Relaxed structures from a DFT study of AlF adsorbed on Mo(110)

They can include metastable forms and reference structures, such as a clean host or a free molecule. Learned potentials proposed many of the starting structures, and made any amorphous part.

A slab (AlFMo64), relaxed in rev-vdW-DF2 with the first 32 atoms held:
66
Lattice="10.9074 0 0 -3.6358 10.2836 0 0 0 22.5" pbc="T T F"
Mo 0 0 6
Mo 2.727 0 6
Mo 5.454 0 6
Mo 8.181 0 6
Mo -0.909 2.571 6
Mo 1.818 2.571 6
Mo 4.545 2.571 6
Mo 7.272 2.571 6
Mo -1.818 5.142 6
Mo 0.909 5.142 6
Mo 3.636 5.142 6
Mo 6.363 5.142 6
Mo -2.727 7.713 6
Mo 0 7.713 6
Mo 2.727 7.713 6
Mo 5.454 7.713 6
Mo 0.909 1.285 8.226
Mo 3.636 1.285 8.226
Mo 6.363 1.285 8.226
Mo 9.089 1.285 8.226
Mo 0 3.856 8.226
Mo 2.727 3.856 8.226
Mo 5.454 3.856 8.226
Mo 8.181 3.856 8.226
Mo -0.909 6.427 8.226
Mo 1.818 6.427 8.226
Mo 4.545 6.427 8.226
Mo 7.272 6.427 8.226
Mo -1.818 8.998 8.226
Mo 0.909 8.998 8.226
Mo 3.636 8.998 8.226
Mo 6.363 8.998 8.226
Mo 5.463 0.013 10.442
Mo 9.08 5.129 10.442
Mo 2.723 0.007 10.46
Mo 8.185 -0.001 10.465
Mo -0.906 2.567 10.465
Mo 1.818 2.571 10.461
Mo 4.542 2.575 10.465
Mo 7.272 2.571 10.461
Mo 0.912 5.135 10.46
Mo 3.628 5.147 10.474
Mo 6.358 5.143 10.465
Mo 0 7.713 10.453
Mo 2.735 7.712 10.46
Mo 5.454 7.713 10.461
Mo 8.173 7.714 10.461
Mo -3.628 10.279 10.474
Mo 0.91 1.281 12.604
Mo 3.615 1.294 12.61
Mo 6.359 1.281 12.593
Mo 9.077 1.294 12.605
Mo 0.021 3.849 12.609
Mo 5.466 3.848 12.605
Mo 2.726 3.861 12.604
Mo 8.184 3.861 12.593
Mo -0.93 6.398 12.584
Mo 4.54 6.427 12.604
Mo 7.258 6.444 12.609
Mo 0.93 9.029 12.583
Mo 3.651 8.981 12.609
Mo 6.367 8.999 12.604
Mo 1.8 6.44 12.656
Mo -1.8 8.986 12.656
Al 0.002 7.717 14.667
F 0.003 7.713 16.329
